Relaxed surfaces of FeWAl2Si2 (F222)

Miller indices refer to the conventional cell with roughly a = 7.9 Å, b = 4.6 Å, c = 8.6 Å. A slab's termination, or an adsorbate's site, needn't be the most stable one. Unless it was free, the lattice is the bulk crystal's, which may come from another functional.

A (001) slab (8 Al, 4 Fe, 8 Si and 4 W atoms), relaxed in r2SCAN with the first 12 atoms held:
24
Lattice="4.5602 0 0 -2.2801 3.9378 0 0 0 29.9789" pbc="T T F"
Si 3.42 0.634 11.724
W 1.14 1.969 11.724
Si -1.14 3.303 11.724
Fe 0 0 13.901
Al 2.28 1.313 13.901
Al 0 2.625 13.901
Si 1.14 0.634 16.078
W -1.14 1.969 16.078
Si 1.14 3.303 16.078
Fe 2.28 0 18.255
Al 0 1.313 18.255
Al 2.28 2.625 18.255
Si 1.197 0.629 7.399
W -1.14 1.969 7.376
Si 1.084 3.308 7.399
Al -0.01 1.317 9.536
Al 2.29 2.621 9.536
Fe 2.28 0 9.578
Si 3.38 0.676 20.406
W 1.14 1.969 20.433
Si -1.099 3.262 20.406
Fe 0 0 22.235
Al 2.318 1.292 22.726
Al -0.038 2.646 22.726

A (011) slab (12 Al, 6 Fe, 12 Si and 6 W atoms), relaxed in r2SCAN:
36
Lattice="4.9149 0 0 0 7.8755 0 0 0 24.8394" pbc="T T F"
Al 0.879 1.304 7.087
Al 0.981 6.273 7.197
W 3.351 2.035 7.436
Si 3.647 4.505 7.441
Si 3.674 7.47 7.455
Fe 1.097 3.876 7.595
Si 2.326 0.689 9.303
Al 0.026 2.587 9.341
W 2.512 5.955 9.305
Si 2.47 3.317 9.445
Fe 0.029 0.006 9.458
Al 0.066 5.238 9.454
Al 3.813 1.307 11.348
W 1.373 1.989 11.426
Fe 3.847 3.953 11.422
Al 3.84 6.563 11.406
Si 1.397 7.254 11.396
Si 1.468 4.595 11.451
Fe 2.81 0.015 13.417
Si 0.274 0.657 13.388
Al 2.816 2.625 13.433
Si 0.345 3.317 13.443
W 0.369 5.926 13.413
Al 2.843 5.245 13.492
Al 1.676 1.3 15.385
Fe 1.713 3.943 15.381
Si 4.186 7.254 15.395
W 4.144 2.017 15.534
Si 4.33 4.626 15.536
Al 1.716 6.525 15.498
Fe 0.645 7.814 17.244
Si 3.01 0.567 17.398
Si 2.982 3.532 17.384
W 3.305 5.972 17.403
Al 0.761 2.335 17.642
Al 0.862 5.242 17.752

A (111) slab (16 Al, 8 Fe, 16 Si and 8 W atoms), relaxed in r2SCAN with the first 20 atoms held:
48
Lattice="4.9149 0 0 2.1155 8.8512 0 0 0 29.1178" pbc="T T F"
Al 3.857 0.246 12.163
Al 4.915 4.672 12.163
W 1.4 0.83 12.462
W 2.457 5.256 12.462
Fe 3.857 2.582 13.361
Fe 4.915 7.007 13.361
Si 1.4 3.146 13.65
Si 2.457 7.572 13.65
Al 2.799 0.492 14.559
Al 3.857 4.917 14.559
Si 0.342 1.095 14.869
Si 1.4 5.521 14.869
Al 2.799 2.828 15.757
Al 3.857 7.254 15.757
W 5.257 3.412 16.057
W 6.315 7.837 16.057
Fe 1.742 0.738 16.955
Fe 2.799 5.164 16.955
Si 4.199 1.302 17.245
Si 5.257 5.728 17.245
Al 2.526 4.552 7.504
Si 5.051 4.8 7.85
Si 3.392 0.376 7.923
Al 2.035 7.071 8.199
Al 1.126 2.166 8.39
W 3.596 2.66 8.849
W 4.498 7.104 8.852
Fe 4.9 0.016 9.891
Fe 1.104 4.39 9.915
Si 3.483 5.055 10.026
Si 2.414 0.594 10.093
Al 4.985 2.344 10.929
Al 6.021 6.757 10.871
Si 2.517 2.936 11.268
Si 3.528 7.353 11.259
Al 2.666 7.341 18.209
Al 1.769 3.296 18.251
Si 4.205 3.67 18.426
Si 5.147 8.086 18.4
Al 0.753 0.999 19.141
W 3.184 1.522 19.684
W 4.202 5.959 19.698
Al 1.701 5.55 20.119
Fe 6.513 8.02 20.333
Fe 5.527 3.34 20.379
Si 3.207 3.772 20.742
Si 4.082 8.247 20.768
Al 0.35 1.23 21.575

A (311) slab (10 Al, 5 Fe, 10 Si and 5 W atoms), relaxed in r2SCAN with the first 12 atoms held:
30
Lattice="4.9149 0 0 -1.7415 7.2267 0 0 0 24.1138" pbc="T T F"
Si 2.457 0.346 10.103
W 3.515 2.767 10.122
Si -0.342 5.187 10.14
Al 0 1.43 11.772
Fe 1.058 3.839 11.773
Al 2.116 6.248 11.773
Si 2.457 1.8 12.341
Si 3.515 4.185 12.305
W -0.342 6.606 12.323
Fe 3.857 0.452 13.974
Al 0 2.861 13.974
Al 1.058 5.27 13.974
Al 3.117 5.773 7.231
Al 1.008 1.079 7.297
Fe 2.151 3.339 7.648
Si 3.407 1.313 7.94
Si -0.304 3.747 7.876
W 0.67 6.145 7.958
Fe 4.879 0.047 9.596
Al 1.052 2.414 9.581
Al 2.13 4.853 9.575
Si 1.456 0.764 14.55
W 2.471 3.219 14.522
Si 3.501 5.678 14.523
Fe 0.048 4.293 16.069
Al 3.739 1.85 16.285
Al 1.137 6.564 16.308
Si 1.204 2.31 16.614
W -1.308 7.048 16.631
Si 2.621 4.606 16.674
